Relaxed structures: In0.3125Ga0.6875As/In0.0625Al0.625Ga0.3125As0.8125Sb0.1875 on In0.25Al0.75As(001)

Each layer is strained to the substrate's lattice, and an alloy is one quasirandom cell.

A superlattice of the two layers (Al17As43Ga21In10Sb5), relaxed in r2SCAN:
96
Lattice="8.1614 0 0 0 8.1614 0 0 0 34.768" pbc="T T T"
Ga 4.018 4.114 0.735
In 4.052 8.143 0.677
In 0.058 4.174 0.83
In 0.029 8.046 0.779
As 6.003 4.188 2.184
As 6.093 8.051 2.27
As 2.156 4.097 2.356
As 2.07 8.149 2.384
Ga 2.063 2.045 3.747
In 6.107 2.061 3.689
Ga 6.075 6.099 3.698
Ga 2.082 6.119 3.764
As 8.133 6.106 5.08
As 0.079 2.045 5.191
As 4.007 2.035 5.222
As 4.107 6.12 5.151
Ga 4.085 4.101 6.547
Ga 8.155 4.109 6.527
Ga 8.153 8.124 6.533
Ga 4.087 8.134 6.551
As 6.122 4.075 7.939
As 2.037 4.175 7.877
As 2.048 8.061 7.898
As 6.108 0.004 7.96
Ga 2.056 6.104 9.341
Ga 6.105 6.109 9.341
In 2.059 2.051 9.37
Ga 6.101 2.053 9.363
As 0.009 6.127 10.672
As 8.058 2.029 10.794
As 4.071 6.041 10.762
As 4.181 2.129 10.887
Ga 4.097 4.127 12.31
In 8.152 4.118 12.307
In 0.008 8.119 12.337
In 4.08 8.125 12.342
As 2.131 4.082 13.798
As 6.034 4.196 13.806
As 6.129 8.049 13.916
As 2.04 0.01 13.961
Ga 2.065 2.103 15.278
In 6.111 2.069 15.312
Ga 2.049 6.07 15.252
Ga 6.117 6.094 15.334
As 0.034 6.081 16.696
As 4.052 6.089 16.675
As 0.119 2.084 16.77
As 3.972 2.078 16.796
Al 3.961 8.124 18.027
Al 0.136 8.148 18.069
Ga 0.03 4.099 18.185
Al 4.067 4.127 18.151
Sb 6.099 8.148 19.504
As 2.07 4.126 19.573
As 6.106 4.118 19.56
As 2.08 8.123 19.567
Al 2.159 2.055 20.886
Al 5.993 2.134 20.986
Al 2.067 6.112 21.012
Al 6.112 6.055 21.081
Sb 0.026 1.987 22.368
As 0.034 6.169 22.387
As 4.042 2.079 22.465
As 4.064 6.089 22.471
Al 3.985 0 23.819
Ga 4.063 4.088 23.94
Ga 0.098 8.075 23.899
In 0.009 4.156 24.019
As 2.065 8.144 25.36
Sb 6.113 8.149 25.355
As 2.153 4.09 25.457
As 6.012 4.092 25.464
Al 2.056 2.035 26.775
Al 2.063 6.121 26.794
Ga 6.106 2.1 26.881
Ga 6.085 6.061 26.9
As 4.043 2.049 28.234
As 0.034 2.062 28.21
As 0.028 6.1 28.216
As 4.035 6.112 28.239
Al 0.087 0.004 29.593
Ga 0.027 4.077 29.65
Al 4.057 4.092 29.625
Al 3.992 8.151 29.572
As 2.062 4.088 31.044
As 6.101 4.104 31.013
As 2.066 8.15 31.064
Sb 6.094 8.152 31.095
Al 2.146 2.058 32.421
Al 5.99 2.182 32.513
Al 2.055 6.097 32.465
Al 6.106 5.994 32.582
As 0.04 6.084 33.847
Sb 0.014 2.053 33.902
As 4.036 6.005 33.932
As 4.039 2.165 33.983
